Relaxed structures from a DFT study of a Si dangling bond (backed by three O) near the interface of SiO2 on Si(001) (model 2)

They can include metastable forms and reference structures, such as a clean host or a free molecule. Learned potentials proposed many of the starting structures, and made any amorphous part.

A reaction's end (H7O84Si167, net moment 1 μB), relaxed in r2SCAN:
258
Lattice="12.1738 0 0 0 12.1738 0 0.0833 -0.0539 29.9199" pbc="T T T"
H 12.124 8.182 0.06
Si 9.071 6.956 0.218
Si 7.023 10.745 0.544
Si 4.103 5.247 0.668
O 7.849 7.932 0.673
Si 0.926 0.406 0.818
O 8.61 5.574 0.926
H 3.501 1.23 1.143
Si 10.058 3.011 1.099
O 3.854 6.798 1.056
Si 11.166 7.758 1.097
O 2.038 11.421 1.141
Si 4.887 1.756 1.231
Si 0.021 4.097 1.22
Si 10.905 11.643 1.267
Si 7.311 8.843 1.947
O 2.982 9.099 1.884
Si 6.139 0.053 2.213
Si 8.732 4.595 2.235
Si 1.129 2.334 2.298
Si 4.731 3.76 2.373
Si 3.536 7.649 2.413
Si 9.916 1.151 2.486
Si 12.054 6.068 2.465
Si 10.991 9.655 2.471
Si 2.508 10.564 2.453
Si 6.735 4.273 3.533
Si 5.583 7.998 3.506
Si 7.923 0.661 3.634
Si 9.028 9.188 3.623
Si 4.348 11.494 3.615
Si 2.951 3.005 3.682
Si 1.794 6.675 3.705
Si 10.272 5.461 3.822
Si 0.634 10.223 3.83
Si 11.644 1.813 3.876
Si 6.126 6.125 4.895
Si 3.675 1.163 4.974
Si 7.306 2.478 4.989
Si 9.636 7.35 5.045
Si 4.935 9.712 5.015
Si 8.488 10.995 5.017
Si 2.388 4.838 5.052
Si 0.047 12.107 5.129
Si 10.97 3.656 5.158
Si 1.22 8.429 5.168
Si 5.485 1.829 6.348
Si 4.289 5.477 6.307
Si 1.893 0.562 6.417
Si 9.11 3.033 6.424
Si 7.854 6.701 6.402
Si 11.499 7.886 6.431
Si 3.102 9.091 6.402
Si 6.702 10.358 6.402
Si 10.333 11.539 6.401
Si 0.615 4.27 6.486
Si 6.096 0.011 7.735
Si 4.881 3.657 7.714
Si 3.679 7.269 7.743
Si 9.739 1.192 7.759
Si 1.25 2.398 7.769
Si 8.499 4.872 7.762
Si 12.141 6.089 7.816
Si 7.278 8.529 7.765
Si 10.937 9.727 7.778
Si 2.484 10.918 7.771
Si 7.922 0.581 9.107
Si 11.585 1.776 9.115
Si 3.068 3.036 9.113
Si 6.688 4.247 9.123
Si 1.833 6.713 9.118
Si 5.465 7.914 9.128
Si 9.108 9.116 9.12
Si 0.622 10.33 9.109
Si 4.294 11.57 9.117
Si 10.318 5.459 9.152
Si 3.67 1.201 10.488
Si 7.291 2.387 10.461
Si 10.946 3.598 10.46
Si 2.443 4.873 10.452
Si 6.101 6.097 10.473
Si 9.727 7.315 10.487
Si 1.227 8.534 10.502
Si 4.872 9.754 10.485
Si 8.529 10.942 10.485
Si 12.199 12.13 10.505
Si 9.12 2.957 11.809
Si 0.603 4.248 11.783
Si 4.274 5.482 11.81
Si 7.912 6.727 11.849
Si 11.547 7.936 11.848
Si 6.699 10.362 11.835
Si 1.862 0.562 11.87
Si 5.488 1.787 11.86
Si 3.047 9.187 11.86
Si 10.368 11.497 11.862
Si 1.252 2.439 13.131
Si 8.505 4.821 13.088
Si 12.127 6.069 13.125
Si 3.691 7.337 13.133
Si 9.718 1.128 13.198
Si 4.907 3.655 13.164
Si 7.355 8.598 13.217
Si 10.984 9.717 13.318
Si 2.434 10.942 13.347
Si 6.035 12.119 13.253
Si 11.603 1.788 14.44
Si 1.805 6.742 14.372
Si 3.087 3.036 14.488
Si 6.742 4.262 14.519
Si 10.277 5.423 14.459
Si 5.519 7.957 14.505
Si 7.877 0.502 14.578
Si 9.142 9.158 14.701
Si 4.272 11.498 14.746
Si 0.602 10.341 14.762
Si 2.557 4.984 15.673
Si 7.404 2.426 15.823
Si 10.979 3.594 15.765
Si 6.358 6.199 15.806
Si 9.409 7.106 15.869
Si 12.152 0.139 16.008
Si 3.673 1.285 15.952
Si 1.16 8.344 15.974
Si 4.858 9.563 16.114
Si 8.493 10.979 16.149
O 7.873 6.648 16.429
Si 0.629 4.472 16.924
Si 4.232 6.035 17.019
Si 11.493 7.271 17.132
Si 10.102 0.277 17.238
Si 5.578 1.985 17.182
Si 9.344 2.604 17.16
Si 1.802 0.894 17.331
Si 3.209 8.217 17.296
Si 6.752 9.948 17.531
O 12.138 5.835 17.585
O 5.375 3.35 18.047
H 2.176 11.936 18.217
O 6.001 0.847 18.254
Si 1.496 2.993 18.476
O 11.343 8.038 18.55
O 9.078 3.392 18.6
Si 4.307 4.396 18.673
O 2.986 8.505 18.905
O 2.943 3.569 18.981
Si 6.019 11.596 19.002
O 9.92 10.146 19.135
O 8.832 7.84 19.428
Si 7.279 8.39 19.352
Si 10.496 11.638 19.384
O 6.251 7.121 19.499
Si 10.245 8.631 19.55
O 4.538 11.338 19.618
O 0.539 2.981 19.781
O 12.068 11.654 19.841
O 4.893 4.921 20.086
Si 8.903 3.218 20.206
O 7.08 11.68 20.231
O 7.913 1.972 20.485
Si 2.932 8.309 20.515
O 9.654 0.049 20.644
H 7.059 9.206 20.567
Si 5.383 6.351 20.653
O 2.336 0.003 20.784
O 10.35 2.917 20.844
Si 8.12 0.455 21.026
O 8.253 4.494 20.971
O 4.064 7.239 20.999
O 1.433 7.905 20.973
O 10.966 8.674 20.986
Si 3.662 11.25 20.969
Si 11.92 2.772 21.157
O 3.25 9.717 21.227
Si 0.759 12.095 21.152
O 0.188 1.321 21.712
Si 12.181 7.917 21.745
O 11.689 6.382 21.834
O 6.319 5.987 21.935
O 4.555 11.717 22.224
O 0.109 3.848 22.288
Si 7.35 4.777 22.302
O 0.639 10.994 22.304
O 6.592 3.404 22.738
H 10.112 1.044 22.91
H 9.838 1.727 22.974
Si 12.005 5.28 22.96
O 0.087 8.65 23.199
O 8.261 5.197 23.582
Si 12.21 10.23 23.576
O 4.96 1.577 23.745
O 1.156 5.78 23.717
Si 4.594 0.011 23.764
O 10.712 10.807 23.823
O 10.823 5.267 24.043
Si 6.119 2.632 24.084
O 3.138 11.92 24.42
Si 9.423 4.786 24.642
O 5.702 11.4 24.625
O 7.335 1.829 24.811
O 9.537 3.179 24.826
O 8.201 10.646 24.761
O 0.962 10.501 24.883
O 3.256 5.223 25.004
O 5.638 6.345 24.972
O 6.315 8.882 24.952
O 5.507 3.737 25.082
Si 9.713 11.096 25.067
Si 1.67 5.401 25.186
Si 6.723 10.395 25.344
O 9.642 0.521 25.375
Si 8.803 1.906 25.501
Si 4.76 5.091 25.502
Si 2.388 10.981 25.495
O 0.999 3.972 25.605
Si 6.049 7.608 25.891
O 3.313 9.709 25.877
O 9.197 5.503 26.077
O 1.297 6.616 26.197
O 10.285 10.129 26.228
O 2.928 2.447 26.57
O 0.461 1.553 26.808
Si 1.391 2.905 26.768
O 7.377 7.281 26.752
O 4.843 7.901 26.927
O 2.155 11.75 26.895
O 6.674 10.543 26.976
O 8.664 2.238 27.074
O 4.731 5.143 27.119
H 3.637 2.656 27.188
Si 8.278 6.054 27.287
Si 3.727 9 27.283
O 12.018 8.492 27.5
Si 1.097 7.426 27.589
Si 11.122 9.859 27.574
Si 0.896 0.226 27.666
O 7.31 4.838 27.77
O 11.992 11.207 27.826
O 2.423 8.304 27.933
O 5.465 2.915 28.091
O 1.141 3.687 28.145
Si 5.781 4.512 28.16
O 5.513 0.296 28.271
O 4.42 10.056 28.313
Si 5.836 10.867 28.355
O 9.274 0.153 28.512
O 9.163 6.61 28.529
Si 8.846 1.715 28.576
O 0.925 6.275 28.733
O 10.007 9.783 28.773
Si 5.858 1.67 29.065
O 1.254 0.736 29.166
Si 1.311 4.782 29.298
O 7.447 1.796 29.378
O 9.865 2.651 29.409
O 5.491 5.129 29.616
Si 9.389 11.089 29.594
O 2.882 4.712 29.751

A reaction's end (H7O84Si167, net moment 1 μB), relaxed in r2SCAN:
258
Lattice="12.1738 0 0 0 12.1738 0 0.0833 -0.0539 29.9199" pbc="T T T"
H 12.122 8.181 0.054
Si 9.067 6.951 0.206
Si 7.025 10.748 0.539
Si 4.106 5.248 0.665
O 7.851 7.936 0.659
Si 0.932 0.407 0.816
O 8.602 5.578 0.926
H 3.524 1.231 1.118
Si 10.057 3.008 1.083
O 3.862 6.799 1.055
Si 11.163 7.755 1.089
O 2.042 11.422 1.141
Si 4.909 1.76 1.219
Si 0.021 4.096 1.215
Si 10.907 11.642 1.256
Si 7.314 8.842 1.938
O 2.984 9.099 1.884
Si 6.145 0.053 2.212
Si 8.732 4.59 2.228
Si 1.131 2.334 2.295
Si 4.734 3.759 2.369
Si 3.538 7.649 2.413
Si 9.918 1.15 2.477
Si 12.053 6.066 2.46
Si 10.992 9.654 2.464
Si 2.511 10.564 2.453
Si 6.737 4.272 3.532
Si 5.586 7.999 3.505
Si 7.928 0.661 3.634
Si 9.03 9.187 3.619
Si 4.351 11.496 3.614
Si 2.954 3.004 3.678
Si 1.794 6.674 3.702
Si 10.271 5.457 3.818
Si 0.634 10.222 3.827
Si 11.644 1.811 3.872
Si 6.128 6.125 4.895
Si 3.675 1.163 4.975
Si 7.306 2.477 4.989
Si 9.636 7.348 5.043
Si 4.937 9.713 5.015
Si 8.49 10.992 5.016
Si 2.389 4.837 5.05
Si 0.046 12.106 5.128
Si 10.97 3.654 5.156
Si 1.22 8.428 5.167
Si 5.485 1.828 6.35
Si 4.289 5.478 6.308
Si 1.892 0.562 6.417
Si 9.11 3.032 6.425
Si 7.854 6.702 6.404
Si 11.499 7.885 6.432
Si 3.101 9.092 6.403
Si 6.703 10.358 6.404
Si 10.333 11.538 6.403
Si 0.615 4.269 6.485
Si 6.094 0.01 7.739
Si 4.881 3.658 7.717
Si 3.679 7.269 7.746
Si 9.737 1.192 7.762
Si 1.249 2.397 7.771
Si 8.499 4.871 7.765
Si 12.141 6.087 7.818
Si 7.278 8.529 7.768
Si 10.936 9.726 7.781
Si 2.482 10.918 7.774
Si 7.92 0.582 9.113
Si 11.583 1.776 9.119
Si 3.067 3.036 9.117
Si 6.687 4.247 9.126
Si 1.832 6.712 9.122
Si 5.464 7.915 9.133
Si 9.107 9.117 9.126
Si 0.62 10.33 9.115
Si 4.291 11.57 9.122
Si 10.318 5.459 9.156
Si 3.667 1.202 10.494
Si 7.288 2.388 10.468
Si 10.944 3.596 10.466
Si 2.441 4.872 10.459
Si 6.099 6.097 10.478
Si 9.726 7.314 10.492
Si 1.225 8.533 10.507
Si 4.87 9.755 10.493
Si 8.526 10.944 10.493
Si 12.194 12.131 10.512
Si 9.117 2.958 11.816
Si 0.601 4.247 11.791
Si 4.273 5.48 11.818
Si 6.696 10.366 11.845
Si 1.859 0.564 11.877
Si 5.484 1.79 11.87
Si 7.91 6.727 11.854
Si 11.544 7.936 11.856
Si 3.043 9.184 11.868
Si 10.363 11.501 11.873
Si 1.249 2.438 13.143
Si 8.5 4.822 13.095
Si 12.123 6.067 13.132
Si 3.688 7.333 13.143
Si 9.712 1.133 13.214
Si 4.902 3.655 13.179
Si 7.351 8.598 13.223
Si 10.979 9.719 13.326
Si 6.035 12.124 13.267
Si 2.43 10.942 13.351
Si 1.802 6.734 14.381
Si 11.599 1.792 14.455
Si 3.082 3.035 14.504
Si 6.741 4.264 14.531
Si 10.271 5.424 14.467
Si 5.518 7.955 14.513
Si 7.871 0.515 14.603
Si 9.136 9.162 14.708
Si 0.599 10.344 14.769
Si 4.267 11.498 14.753
Si 2.54 4.978 15.696
Si 10.971 3.598 15.782
Si 6.352 6.198 15.819
Si 7.399 2.441 15.857
Si 9.402 7.109 15.874
Si 12.149 0.141 16.023
Si 3.667 1.279 15.966
Si 1.159 8.345 15.974
Si 4.86 9.566 16.118
Si 8.488 10.981 16.163
O 7.867 6.65 16.439
Si 0.607 4.484 16.957
Si 4.221 6.027 17.035
Si 11.486 7.288 17.13
Si 5.566 1.982 17.203
Si 9.352 2.602 17.19
Si 10.101 0.272 17.259
Si 1.794 0.906 17.348
Si 3.211 8.22 17.292
Si 6.748 9.95 17.547
O 12.121 5.855 17.609
O 5.31 3.325 18.088
H 2.161 11.95 18.239
O 6.032 0.843 18.258
Si 1.453 2.994 18.514
O 11.332 8.101 18.523
O 9.138 3.377 18.648
Si 4.262 4.395 18.705
O 3.006 8.533 18.897
O 2.882 3.6 19.042
Si 6.024 11.602 19.024
O 9.885 10.168 19.202
O 8.836 7.84 19.429
Si 7.28 8.381 19.353
Si 10.485 11.655 19.42
O 6.259 7.105 19.491
Si 10.24 8.645 19.558
O 4.531 11.376 19.626
O 0.465 2.909 19.798
O 12.057 11.666 19.87
O 4.87 4.929 20.106
Si 8.901 3.213 20.247
O 7.076 11.683 20.266
O 7.879 1.983 20.488
Si 2.946 8.332 20.505
H 7.048 9.193 20.569
O 9.652 0.091 20.678
Si 5.382 6.359 20.654
O 2.326 0.03 20.807
O 1.45 7.907 20.946
Si 8.111 0.476 21.047
O 10.306 2.886 20.971
O 8.241 4.504 20.976
O 4.079 7.27 20.996
O 10.982 8.657 20.983
Si 3.655 11.277 20.977
Si 11.889 2.738 21.21
O 3.246 9.74 21.222
Si 0.751 12.092 21.185
Si 12.205 7.897 21.725
O 0.157 1.294 21.785
O 11.724 6.358 21.795
O 6.312 6 21.94
O 4.556 11.733 22.23
O 0.132 3.837 22.301
Si 7.336 4.786 22.306
O 0.664 10.957 22.306
O 6.572 3.414 22.736
H 9.036 8.264 22.798
Si 12.015 5.277 22.947
H 8.373 8.088 23.084
O 0.118 8.609 23.189
O 8.24 5.203 23.59
Si 12.224 10.187 23.569
O 1.157 5.782 23.716
Si 4.591 0.015 23.774
O 4.956 1.581 23.767
O 10.711 10.731 23.787
O 10.814 5.3 24.01
Si 6.118 2.64 24.088
O 3.132 11.912 24.419
Si 9.429 4.782 24.614
O 5.699 11.399 24.631
O 9.565 3.17 24.731
O 7.345 1.843 24.802
O 8.2 10.655 24.767
O 0.961 10.476 24.884
O 3.246 5.204 25.007
O 5.611 6.357 24.956
O 6.325 8.882 24.953
Si 9.726 11.091 25.02
O 5.514 3.746 25.09
O 9.681 0.533 25.226
Si 1.662 5.397 25.186
Si 6.724 10.397 25.348
Si 8.842 1.907 25.431
Si 4.753 5.095 25.498
Si 2.385 10.971 25.493
O 0.981 3.973 25.604
Si 6.05 7.604 25.885
O 3.318 9.705 25.879
O 9.206 5.454 26.073
O 1.294 6.615 26.194
O 10.299 10.171 26.22
O 2.92 2.45 26.554
O 7.384 7.247 26.724
O 0.456 1.552 26.812
Si 1.383 2.905 26.763
O 4.86 7.909 26.935
O 2.15 11.747 26.889
O 8.758 2.22 27.013
O 6.671 10.539 26.98
O 4.734 5.161 27.116
H 3.63 2.647 27.175
Si 8.282 6.023 27.274
Si 3.732 8.998 27.286
O 12.018 8.498 27.487
Si 1.095 7.428 27.583
Si 11.125 9.868 27.564
Si 0.9 0.226 27.669
O 7.309 4.813 27.762
O 12 11.207 27.844
O 2.425 8.298 27.929
O 5.433 2.917 28.079
O 1.146 3.689 28.141
Si 5.773 4.51 28.152
O 5.501 0.295 28.264
O 4.415 10.056 28.318
Si 5.831 10.868 28.357
O 9.281 0.147 28.49
Si 8.873 1.716 28.528
O 9.157 6.59 28.519
O 0.919 6.276 28.728
O 10.003 9.78 28.758
Si 5.862 1.674 29.041
O 1.267 0.74 29.165
O 7.456 1.816 29.296
Si 1.311 4.785 29.294
O 9.876 2.645 29.391
O 5.492 5.126 29.611
Si 9.391 11.089 29.579
O 2.882 4.72 29.748

A reaction's end (H7O84Si167, net moment 1 μB), relaxed in r2SCAN:
258
Lattice="12.1738 0 0 0 12.1738 0 0.0833 -0.0539 29.9199" pbc="T T T"
H 12.124 8.18 0.055
Si 9.069 6.95 0.207
Si 7.027 10.748 0.538
Si 4.107 5.248 0.667
O 7.851 7.934 0.66
Si 0.934 0.408 0.816
O 8.604 5.576 0.926
H 3.526 1.231 1.117
Si 10.061 3.009 1.089
O 3.862 6.799 1.057
Si 11.164 7.756 1.09
O 2.044 11.422 1.142
Si 4.912 1.76 1.218
Si 0.024 4.097 1.217
Si 10.909 11.643 1.257
Si 7.315 8.842 1.938
O 2.985 9.099 1.884
Si 6.146 0.053 2.212
Si 8.734 4.591 2.23
Si 1.133 2.334 2.296
Si 4.736 3.758 2.369
Si 3.539 7.649 2.414
Si 9.92 1.15 2.48
Si 12.054 6.067 2.462
Si 10.993 9.655 2.464
Si 2.512 10.564 2.454
Si 6.738 4.272 3.533
Si 5.587 7.999 3.505
Si 7.929 0.66 3.635
Si 9.031 9.187 3.619
Si 4.353 11.495 3.614
Si 2.956 3.004 3.68
Si 1.795 6.675 3.704
Si 10.273 5.457 3.82
Si 0.635 10.222 3.827
Si 11.646 1.811 3.874
Si 6.129 6.125 4.896
Si 3.677 1.162 4.976
Si 7.308 2.477 4.99
Si 9.638 7.348 5.044
Si 4.938 9.712 5.016
Si 8.491 10.992 5.017
Si 2.391 4.837 5.051
Si 0.048 12.105 5.129
Si 10.971 3.654 5.157
Si 1.221 8.429 5.168
Si 4.29 5.477 6.309
Si 1.894 0.561 6.418
Si 5.487 1.828 6.351
Si 9.111 3.032 6.426
Si 7.855 6.701 6.404
Si 11.5 7.885 6.433
Si 3.102 9.091 6.404
Si 6.704 10.357 6.405
Si 10.334 11.538 6.403
Si 0.616 4.268 6.486
Si 6.095 0.009 7.74
Si 4.881 3.657 7.717
Si 3.679 7.269 7.747
Si 9.738 1.191 7.763
Si 1.25 2.396 7.772
Si 8.5 4.871 7.765
Si 12.142 6.087 7.818
Si 7.279 8.528 7.769
Si 10.937 9.726 7.782
Si 2.483 10.917 7.775
Si 7.92 0.581 9.113
Si 11.584 1.775 9.119
Si 3.067 3.035 9.117
Si 6.688 4.247 9.127
Si 1.832 6.712 9.123
Si 5.464 7.914 9.134
Si 9.108 9.117 9.126
Si 0.621 10.329 9.115
Si 4.292 11.569 9.123
Si 10.318 5.458 9.156
Si 3.668 1.201 10.495
Si 7.289 2.387 10.468
Si 10.944 3.596 10.466
Si 2.442 4.871 10.459
Si 6.099 6.096 10.478
Si 9.726 7.314 10.492
Si 1.225 8.532 10.508
Si 4.87 9.754 10.494
Si 8.526 10.943 10.493
Si 12.195 12.13 10.512
Si 9.117 2.957 11.817
Si 0.601 4.246 11.791
Si 4.273 5.479 11.819
Si 6.696 10.364 11.846
Si 1.859 0.562 11.877
Si 5.485 1.788 11.87
Si 7.911 6.726 11.855
Si 11.545 7.935 11.856
Si 3.044 9.183 11.869
Si 10.363 11.5 11.873
Si 1.248 2.437 13.142
Si 8.501 4.821 13.095
Si 12.123 6.066 13.133
Si 3.688 7.332 13.143
Si 9.712 1.131 13.214
Si 4.903 3.654 13.178
Si 7.351 8.596 13.224
Si 10.979 9.717 13.326
Si 6.035 12.123 13.267
Si 2.43 10.941 13.352
Si 1.801 6.733 14.382
Si 11.598 1.79 14.454
Si 3.082 3.034 14.503
Si 6.741 4.263 14.531
Si 10.271 5.423 14.468
Si 5.517 7.954 14.514
Si 7.871 0.513 14.602
Si 9.136 9.161 14.709
Si 0.598 10.342 14.769
Si 4.268 11.496 14.754
Si 2.541 4.976 15.694
Si 10.97 3.596 15.781
Si 6.352 6.197 15.819
Si 7.399 2.44 15.855
Si 9.402 7.107 15.876
Si 12.148 0.139 16.022
Si 3.666 1.278 15.965
Si 1.159 8.343 15.975
Si 4.86 9.564 16.12
Si 8.488 10.979 16.163
O 7.867 6.648 16.44
Si 0.609 4.478 16.954
Si 4.221 6.026 17.034
Si 11.487 7.283 17.134
Si 5.565 1.981 17.201
Si 9.35 2.6 17.19
Si 10.1 0.271 17.256
Si 1.794 0.903 17.347
Si 3.21 8.218 17.294
Si 6.748 9.949 17.549
O 12.123 5.849 17.606
O 5.311 3.323 18.088
H 2.161 11.945 18.236
O 6.03 0.84 18.253
Si 1.455 2.99 18.513
O 11.337 8.085 18.532
O 9.133 3.372 18.649
Si 4.263 4.393 18.704
O 3 8.526 18.899
O 2.884 3.598 19.041
Si 6.022 11.6 19.022
O 9.891 10.16 19.186
O 8.837 7.834 19.425
Si 7.283 8.381 19.354
Si 10.481 11.651 19.415
O 6.256 7.111 19.497
Si 10.241 8.639 19.558
O 4.527 11.371 19.619
O 0.466 2.907 19.796
O 12.053 11.668 19.868
O 4.87 4.928 20.104
Si 8.898 3.207 20.248
O 7.059 11.692 20.27
O 7.885 1.979 20.503
Si 2.941 8.329 20.508
H 7.063 9.194 20.574
O 9.642 0.069 20.672
Si 5.378 6.358 20.656
O 2.324 0.027 20.802
Si 8.111 0.469 21.035
O 10.306 2.88 20.968
O 8.242 4.501 20.976
O 4.073 7.265 20.999
O 1.444 7.908 20.951
O 10.975 8.659 20.988
Si 3.653 11.274 20.972
Si 11.89 2.737 21.208
O 3.246 9.738 21.221
Si 0.749 12.091 21.182
Si 12.197 7.898 21.73
O 0.157 1.293 21.784
O 11.718 6.359 21.799
O 6.309 5.996 21.941
O 4.555 11.733 22.224
O 0.131 3.837 22.298
Si 7.342 4.789 22.308
O 0.662 10.955 22.302
H 7.922 0.357 22.483
H 8.488 8.25 22.671
O 6.589 3.415 22.752
Si 12.015 5.276 22.947
O 0.115 8.611 23.193
O 8.251 5.225 23.582
Si 12.224 10.19 23.569
O 1.159 5.782 23.713
Si 4.595 0.014 23.768
O 4.962 1.58 23.759
O 10.714 10.738 23.788
O 10.821 5.294 24.018
Si 6.117 2.641 24.097
O 3.138 11.913 24.418
Si 9.429 4.786 24.612
O 5.708 11.399 24.619
O 9.55 3.171 24.722
O 7.333 1.845 24.828
O 8.205 10.643 24.764
O 6.322 8.88 24.949
O 0.964 10.48 24.881
O 3.244 5.213 25.012
O 5.614 6.353 24.958
Si 9.727 11.092 25.022
O 5.501 3.744 25.094
O 9.671 0.534 25.228
Si 1.659 5.4 25.186
Si 6.726 10.394 25.343
Si 8.838 1.911 25.438
Si 4.75 5.098 25.503
Si 2.388 10.973 25.491
O 0.98 3.974 25.604
Si 6.053 7.603 25.883
O 3.32 9.707 25.877
O 9.206 5.454 26.073
O 1.286 6.618 26.193
O 10.302 10.175 26.222
O 2.92 2.453 26.555
O 7.387 7.25 26.723
O 0.457 1.553 26.813
Si 1.384 2.908 26.764
O 4.862 7.909 26.933
O 2.153 11.749 26.887
O 8.773 2.23 27.019
O 6.672 10.541 26.975
O 4.731 5.163 27.12
H 3.63 2.649 27.176
Si 8.282 6.025 27.273
Si 3.734 8.998 27.283
O 12.019 8.5 27.49
Si 1.095 7.43 27.584
Si 11.127 9.871 27.567
Si 0.903 0.228 27.669
O 7.307 4.815 27.761
O 12.004 11.209 27.846
O 2.427 8.298 27.926
O 5.434 2.919 28.08
O 1.146 3.691 28.142
Si 5.773 4.511 28.154
O 5.506 0.296 28.263
O 4.418 10.057 28.316
Si 5.834 10.869 28.353
O 9.283 0.149 28.492
Si 8.878 1.719 28.532
O 9.158 6.59 28.519
O 0.923 6.278 28.729
O 10.005 9.783 28.759
Si 5.865 1.675 29.041
O 1.272 0.741 29.165
O 7.459 1.821 29.296
Si 1.313 4.786 29.296
O 9.88 2.645 29.398
O 5.494 5.126 29.614
Si 9.393 11.091 29.581
O 2.884 4.719 29.749
